Computed properties of La2PtAl6Si4 (R-3m)

The starting structure is a guess, made by putting other elements into another crystal's structure, and relaxing or resizing it with learned potentials.

Method
Our DFT code relaxed the cell in r2SCAN, with our DFT code's soft PAW datasets, plane waves to 500 eV, Gaussian smearing of 0.1 eV. That geometry also served for the hybrid HSE06 (our DFT code). A copy was also relaxed with PBEsol (our DFT code) and the machine-learned potential PET-OMat-S.

Computing times, on virtual CPUs of a shared AMD EPYC server
Method | k-points | One run
r2SCAN (our DFT code) | 9×9×9 | 87 s on 2 CPUs
r2SCAN (VASP) | 9×9×9 | not given
PBEsol (our DFT code) | 9×9×9 | 1.7 min on 1 CPU
r2SCAN+SOC (our DFT code) | 9×9×9 | 2.3 min on 4 CPUs
mBEEF (VASP) | 9×9×9 | not given
HSE06 (our DFT code) | 9×9×9 | 86 s on 16 CPUs
PET-OMat-S | n/a | under 1 s on 1 CPU
One run is the wall time to compute the 13-atom cell from scratch, at fixed geometry with those k-points, plus any analysis of its bands, orbitals and charges, which differs between methods.

HSE06 tends to make a metal's bands too wide and its moments too large, so a GGA is often nearer to measurement. The density of states is a broadened average over interpolated bands, and can be 20% or more from the value at the Fermi level itself.

Structure
The crystal is trigonal (R-3m). Its primitive cell in extended XYZ format, in Å:
13
Lattice="2.0958 3.6301 0 -2.0958 3.6301 0 0 -2.42 17.7175" pbc="T T T"
Al 0 0 2.532
Al 0 4.84 15.186
Al 0 0 9.793
Al 0 4.84 7.925
Al 0 0 16.96
Al 0 4.84 0.758
Si 0 0 7.251
Si 0 4.84 10.467
Si 0 0 14.329
Si 0 4.84 3.388
La 0 2.42 5.276
La 0 2.42 12.442
Pt 0 0 0

Stability
At 0 K, PBEsol finds no imaginary vibration at the zone centre.

Properties
Property | r2SCAN | HSE06 | PBEsol | PET-OMat-S
Formation energy (eV/atom) | −0.609 | n/a | −0.550 | −0.544
Volume per atom (Å³) | 20.74 | n/a | 20.30 | 20.82
Bulk modulus (GPa) | n/a | n/a | 89 | 82
Density of states within 0.4 eV of E_F (states/eV per atom) | 0.27 | 0.23 | 0.30 | n/a
Shear modulus (GPa) | n/a | n/a | 47 | 35
Debye temperature from elasticity (K) | n/a | n/a | 385 | 336
Highest phonon at Γ (cm⁻¹) | n/a | n/a | 378 | 365

It has no band gap in r2SCAN. It has none in HSE06 either.